Relaxed crystal structures

Al2GeO4F2 (Pnma), relaxed in HSE06:
{"group": "Pnma", "cell": {"a": 8.989, "b": 8.541, "c": 4.771}, "sites": [["Al", "8d", 0.1308, 0.0823, 0.0932], ["Ge", "4c", 0.4397, 0.25, 0.8994], ["O", "4c", 0.0355, 0.25, 0.2818], ["O", "4c", 0.2466, 0.25, 0.959], ["O", "8d", 0.0097, 0.5848, 0.2037], ["F", "8d", 0.2489, 0.5516, 0.8935]]}

Ga2SnO4F2 (Pnma), relaxed in HSE06:
{"group": "Pnma", "cell": {"a": 9.599, "b": 8.975, "c": 5.091}, "sites": [["Ga", "8d", 0.1273, 0.083, 0.0856], ["Sn", "4c", 0.4364, 0.25, 0.9067], ["O", "4c", 0.0344, 0.25, 0.2614], ["O", "4c", 0.2347, 0.25, 0.9518], ["O", "8d", 0.0089, 0.5761, 0.2042], ["F", "8d", 0.2502, 0.5509, 0.8869]]}

Ga2GeO4F2 (Pnma), relaxed in HSE06:
{"group": "Pnma", "cell": {"a": 9.235, "b": 8.809, "c": 4.877}, "sites": [["Ga", "8d", 0.1288, 0.0838, 0.0983], ["Ge", "4c", 0.438, 0.25, 0.8967], ["O", "4c", 0.0305, 0.25, 0.2882], ["O", "4c", 0.2498, 0.25, 0.9594], ["O", "8d", 0.0098, 0.5881, 0.2093], ["F", "8d", 0.2503, 0.5584, 0.9117]]}

Al2SnO4F2 (Pnma), relaxed in HSE06:
{"group": "Pnma", "cell": {"a": 9.369, "b": 8.694, "c": 4.97}, "sites": [["Al", "8d", 0.1289, 0.0816, 0.0757], ["Sn", "4c", 0.4382, 0.25, 0.9134], ["O", "4c", 0.0404, 0.25, 0.2515], ["O", "4c", 0.2314, 0.25, 0.9423], ["O", "8d", 0.0097, 0.5725, 0.2008], ["F", "8d", 0.2469, 0.547, 0.8637]]}

Ga2SiO4F2 (Pnma), relaxed in HSE06:
{"group": "Pnma", "cell": {"a": 9.051, "b": 8.673, "c": 4.761}, "sites": [["Ga", "8d", 0.1285, 0.0848, 0.0999], ["Si", "4c", 0.4387, 0.25, 0.8951], ["O", "4c", 0.0282, 0.25, 0.3043], ["O", "4c", 0.2599, 0.25, 0.9582], ["O", "8d", 0.0119, 0.5964, 0.2144], ["F", "8d", 0.2484, 0.5625, 0.9162]]}
